Relaxed structures: amorphous Si63Na23P8Ba6 oxide

A learned potential made each cell by melting and quenching, and DFT then relaxed it at 0 K.

A cell of the glass, with its volume free (Ba2Na9O62P3Si24), relaxed in r2SCAN+rVV10:
100
Lattice="11.2284 0 0 0 11.2284 0 0 0 11.2284" pbc="T T T"
Si 2.001 1.249 0.097
Ba 7.322 0.803 0.758
O 9.893 0.009 0.912
O 8.587 2.992 1.224
Si 7.449 8.261 1.158
Si 8.452 4.544 1.275
O 9.854 5.303 1.645
O 6.308 7.125 1.609
O 8.927 7.758 1.643
Na 1.334 9.194 1.561
O 1.927 0.931 1.68
O 7.076 9.645 1.805
Na 4.787 9.333 1.913
O 0.315 7.264 2.112
Na 2.698 6.141 2.232
Na 10.16 1.858 2.374
O 7.355 5.038 2.44
Si 10.078 6.77 2.353
Na 9.298 9.947 2.642
P 6.305 6.128 2.797
O 4.963 5.622 3.088
O 2.988 9.239 3.14
O 8.521 0.66 3.196
Si 1.96 1.207 3.263
O 1.415 2.688 3.664
O 3.469 1.103 3.776
O 0.865 0.177 3.869
O 9.568 6.639 3.922
O 6.027 0.989 3.989
O 6.937 6.979 3.972
Si 7.611 0.99 4.415
O 2.673 7.007 4.491
Si 2.583 8.619 4.528
Si 8.358 7.37 4.701
O 8.695 8.949 4.737
Si 4.688 1.375 4.794
O 1.226 4.959 4.901
O 7.964 2.474 5.03
O 1.011 9.016 4.963
Si 0.925 3.394 5.057
O 10.6 2.931 5.182
O 4.819 2.905 5.259
Si 0.669 10.572 5.269
Si 2.318 5.939 5.681
O 10.369 10.746 5.691
O 7.741 11.187 5.686
O 3.723 5.156 5.938
O 3.457 9.166 5.859
Si 9.178 2.936 5.966
Si 8.898 10.061 5.984
O 4.449 0.412 6.083
O 6.368 4.967 6.076
Si 4.945 4.192 6.215
O 8.205 6.869 6.241
O 1.811 11.165 6.277
O 1.738 2.92 6.384
O 8.951 4.459 6.431
Si 3.305 10.595 6.605
Si 7.726 5.428 6.804
Na 11.063 7.646 6.925
O 1.767 6.577 6.996
O 9.154 2.021 7.309
O 8.725 9.453 7.397
O 4.928 3.715 7.758
Na 6.712 10.588 7.821
Si 1.683 2.798 7.999
O 3.677 10.496 8.215
O 0.93 9.147 8.259
O 2.653 1.59 8.414
O 7.63 5.516 8.435
O 0.197 2.442 8.455
Si 9.865 2.293 8.743
O 5.87 8.382 8.704
O 2.173 4.103 8.829
Na 8.386 7.854 8.821
O 5.15 1.419 9.023
Ba 3.146 7.574 8.99
Si 3.73 0.628 9.125
Si 5.282 3.039 9.16
O 10.587 7.448 9.282
O 9.36 3.709 9.364
P 0.188 8.714 9.505
O 6.818 3.277 9.601
Si 7.949 4.444 9.638
O 9.533 1.083 9.752
O 10.365 9.829 9.933
P 5.96 8.983 10.094
O 6.319 10.46 10.07
O 4.316 3.646 10.297
Si 2.733 4.118 10.391
O 0.748 0.581 10.596
Si 10.442 0.045 10.667
O 3.327 0.512 10.697
O 1.178 8.509 10.66
O 7.277 8.249 10.759
O 4.75 8.674 10.954
O 7.956 5.198 11.06
O 2.497 5.518 11.067
Na 0.346 6.331 11.11
O 2.007 2.852 11.159

A cell of the glass, with its volume free (Ba3Na9O63P3Si24), relaxed in r2SCAN+rVV10:
102
Lattice="11.4973 0 0 0 11.4973 0 0 0 11.4973" pbc="T T T"
O 10.322 3.718 0.099
O 8.247 9.429 0.78
O 8.476 5.41 0.885
Si 5.162 7.326 0.908
Si 9.623 10.125 1.046
O 4.62 1.658 1.102
Ba 5.972 4.055 1.141
O 4.341 5.965 1.102
O 4.222 8.672 1.127
O 1.224 4.224 1.314
Si 11.258 3.718 1.46
O 10.765 9.207 1.812
O 9.585 0.061 1.871
O 6.361 7.459 2.067
O 3.541 10.998 2.068
O 11.013 2.298 2.202
O 1.858 9.032 2.339
Si 3.425 9.403 2.324
O 10.409 4.889 2.416
P 8.901 5.158 2.37
Si 4.319 0.833 2.467
O 0.575 11.366 2.629
Si 10.745 0.808 2.744
Si 0.45 9.733 2.846
O 8.028 4.104 2.929
Na 2.037 5.566 2.952
O 8.707 6.579 3.032
O 5.792 0.475 3.06
Si 7.184 7.202 3.393
O 3.485 1.792 3.459
O 4.18 9.031 3.71
O 5.494 3.505 3.91
Na 10.647 7.374 3.955
O 6.483 6.004 4.179
O 10.346 0.863 4.327
O 0.08 9.326 4.323
O 3.239 4.276 4.426
O 7.456 8.464 4.374
Si 6.266 0.604 4.613
O 7.796 1.053 4.722
Si 4.102 2.75 4.657
O 0.643 5.99 4.731
Si 6.256 4.574 4.875
O 3.481 6.845 4.884
Si 3.881 8.4 5.187
O 6.15 10.636 5.309
O 5.208 1.551 5.363
Si 9.228 0.999 5.465
Si 3.612 5.383 5.544
O 7.493 3.945 5.63
Si 6.658 9.144 5.63
O 0.7 3.491 5.701
O 9.934 4.864 5.736
Si 0.074 5.007 5.803
O 5.136 4.955 6.015
O 5.359 8.244 5.974
O 3.241 2.56 6.097
O 2.955 9.295 6.073
Na 3.513 0.12 6.328
O 9.413 2.321 6.362
Si 8.884 3.853 6.421
O 9.275 11.196 6.488
Si 1.666 2.538 6.579
O 1.257 1.034 6.737
Ba 0.613 10.056 6.704
O 2.953 5.406 7.023
O 7.596 9.24 6.957
O 0.367 5.471 7.393
Si 8.382 10.487 7.655
O 8.577 4.252 7.95
O 1.796 3.329 8.083
Na 4.45 3.571 8.097
Si 1.764 4.995 8.091
O 7.381 0.066 8.314
O 4.804 0.6 8.323
O 6.613 2.591 8.439
O 2.656 10.812 8.463
O 6.115 5.133 8.839
Ba 4.648 7.21 8.823
Si 6.303 1.087 8.883
Si 7.269 4.067 8.901
O 9.19 9.811 8.893
O 11.028 11.48 8.913
Na 1.305 1.195 9.122
P 3.909 11.046 9.204
O 2.117 5.728 9.44
O 11.483 9.027 9.362
Na 0.034 6.833 9.518
O 4.788 9.904 9.59
P 10.607 10.22 9.588
O 9.648 5.993 10.158
O 7.929 3.874 10.413
O 3.528 0.46 10.468
O 6.064 1.033 10.507
O 4.299 3.098 10.476
Si 4.572 1.639 10.981
Si 9.22 4.743 10.976
O 5.907 7.515 11.005
Na 8.208 7.581 10.986
O 10.32 10.508 11.073
Na 2.765 4.715 11.321
Na 6.232 9.918 11.446

A cell of the glass, with its volume free (Ba2Na9O62P3Si24), relaxed in r2SCAN+rVV10:
100
Lattice="11.2538 0 0 0 11.2538 0 0 0 11.2538" pbc="T T T"
O 10.715 6.172 0.01
Si 0.83 7.113 0.174
O 0.305 8.586 0.324
O 2.427 1.594 0.422
Na 7.201 3.147 0.48
P 5.336 10.427 0.488
O 6.858 5.464 0.682
Na 9.287 8.043 0.654
O 6.895 10.528 0.665
O 4.805 0.531 0.975
O 9.414 4.233 1.117
Si 5.385 6.07 1.132
O 9.012 0.544 1.392
O 4.291 4.923 1.424
O 1.65 6.463 1.47
O 4.821 9.388 1.545
Si 3.407 1.229 1.566
O 0.255 0.013 2.115
Si 7.693 11.05 2.052
Si 10.243 0.973 2.404
O 10.749 2.487 2.37
O 5.537 7.05 2.409
O 3.99 2.467 2.487
Si 10.025 3.947 2.621
O 2.863 0.1 2.663
O 8.221 9.594 2.693
Si 3.923 4.052 2.753
O 11.193 5.047 2.933
Si 1.386 5.722 2.876
Si 4.982 8.476 2.903
O 6.795 0.65 3.005
O 2.45 4.528 3.178
Si 1.4 10.865 3.183
O 1.303 9.268 3.347
O 3.624 8.274 3.698
Na 7.359 2.605 3.849
O 9.027 3.964 3.823
O 5.052 4.407 3.838
O 9.601 0.656 3.85
O 5.982 9.198 3.951
O 1.497 6.761 4.127
Si 7.608 9.224 4.171
Si 2.116 8.245 4.297
O 1.148 0.305 4.61
O 8.074 7.75 4.645
O 6.777 5.756 5.206
Si 8.966 0.421 5.329
Si 5.633 4.624 5.335
O 8.003 10.35 5.251
Ba 4.877 0.251 5.431
O 6.215 3.171 5.7
O 8.223 1.746 5.778
O 2.076 8.728 5.808
P 7.527 6.943 5.933
Si 0.557 0.493 6.111
O 10.256 0.074 6.249
Ba 10.477 4.531 6.209
O 4.498 5.177 6.313
O 0.782 2.073 6.436
O 8.73 6.386 6.62
O 6.594 7.795 6.712
O 3.436 1.781 6.928
Si 7.013 2.342 6.946
O 2.142 4.149 7.001
Si 2.35 9.558 7.215
O 1.393 10.88 7.15
O 6.432 0.881 7.268
Si 2.114 2.517 7.326
O 3.875 9.961 7.344
Si 3.359 5.125 7.434
O 8.151 3.413 7.575
O 2.86 6.599 7.748
O 0.192 6.411 7.978
O 5.787 3.074 8.135
Na 5.339 8.646 8.448
O 1.663 8.71 8.422
O 10.394 2.77 8.539
Si 1.497 7.086 8.554
Na 4.623 0.691 8.697
Na 9.399 6.894 8.686
O 1.703 2.411 8.917
O 3.983 4.569 8.861
Si 8.868 3.178 9.013
P 5.394 3.968 9.257
O 6.387 5.204 9.276
Si 0.245 2.293 9.687
O 9.173 4.648 9.774
O 8.124 2.211 9.992
O 1.77 6.746 10.146
O 7.811 7.396 10.173
Na 9.007 0.258 10.287
O 11.092 0.918 10.298
O 4.982 10.102 10.352
Si 6.733 6.31 10.465
O 5.211 3.343 10.591
O 0.224 3.636 10.72
Na 2.749 3.658 10.767
Si 10.235 4.653 11.02
O 5.21 6.871 10.963
Na 1.153 10.656 11.093

A cell of the glass, with its volume free (Ba3Na9O63P3Si24), relaxed in r2SCAN+rVV10:
102
Lattice="11.5414 0 0 0 11.5414 0 0 0 11.5414" pbc="T T T"
Si 4.174 5.161 0.098
Si 5.259 10.436 0.107
O 7.764 2.07 0.169
Si 10.867 7.355 0.308
Si 10.74 0.979 0.444
O 5.375 6.269 0.523
O 10.043 5.926 0.639
O 4.16 9.322 0.591
O 0.517 0.177 0.966
O 1.463 3.018 1.044
Na 8.743 9.824 1.015
O 5.148 0.092 1.192
Si 7.535 2.678 1.575
O 3.803 4.507 1.581
O 8.403 4.111 1.712
O 0.171 7.685 1.725
O 10.058 1.451 1.832
O 5.98 3.1 1.84
Si 8.976 5.609 1.812
O 7.745 6.685 1.769
Si 6.135 6.62 1.91
Si 4.143 8.781 2.135
O 2.764 0.6 2.3
O 2.82 7.871 2.382
Si 1.263 11.525 2.37
O 5.509 7.991 2.485
Si 4.277 0.081 2.581
Si 5.002 4.098 2.572
Si 1.287 8.362 2.647
O 1.288 9.947 2.593
O 7.841 1.788 2.934
Si 9.156 0.795 3.044
O 5.783 5.463 3.029
O 9.075 10.772 3.039
O 4.173 10.083 3.104
O 9.82 5.743 3.188
Ba 1.614 3.306 3.348
O 0.62 0.687 3.705
O 4.976 1.004 3.672
O 4.343 3.525 3.939
O 1.428 5.709 4.199
O 0.97 8.149 4.279
O 9.798 1.359 4.479
Si 4.502 2.088 4.794
Si 9.904 5.533 4.764
Na 8.084 3.03 4.864
P 0.889 6.803 5.041
Na 9.782 9.374 4.969
Si 11.231 0.845 5.053
O 10.586 4.103 5.115
Na 4.606 5.638 5.157
O 8.427 5.524 5.402
O 10.905 6.677 5.373
O 3.169 1.785 5.538
O 8.114 8.045 5.453
O 5.866 2.394 5.671
O 11.117 11.044 5.897
O 0.278 2.054 5.987
O 6.266 6.516 6.199
P 7.756 6.804 6.228
O 1.615 6.903 6.395
O 6.501 0.108 6.541
Si 11.24 3.483 6.508
Na 6.651 9.455 6.611
P 6.406 1.539 6.923
O 7.845 2.232 6.964
O 0.926 4.406 6.986
O 3.581 5.149 7.024
Si 2.099 5.509 7.319
O 10.77 8.948 7.431
Si 11.355 10.422 7.467
O 10.08 3.373 7.598
O 8.317 6.688 7.616
O 1.349 10.551 7.877
Ba 2.96 0.978 8.117
O 5.614 1.888 8.139
Si 8.636 2.93 8.253
O 10.413 11.374 8.44
Na 1.153 8.34 8.515
Ba 5.959 5.878 8.753
O 1.838 6.154 8.789
Na 9.268 8.234 8.946
O 6.481 8.688 8.857
O 7.858 4.055 9.024
O 8.904 1.716 9.278
O 7.993 10.781 9.374
Si 9.309 0.185 9.539
Si 6.671 9.937 9.785
O 2.039 2.146 10.014
O 5.243 10.863 10.059
Na 6.132 2.522 10.25
Si 1.489 5.812 10.349
O 4.768 4.275 10.5
O 0.732 4.42 10.46
O 0.485 7.022 10.745
Na 9.327 3.692 10.899
O 11.097 2.229 11.042
Si 1.11 2.896 11.041
O 9.824 11.518 11.083
O 2.838 5.994 11.222
O 9.886 8.435 11.302
O 6.731 9.701 11.475
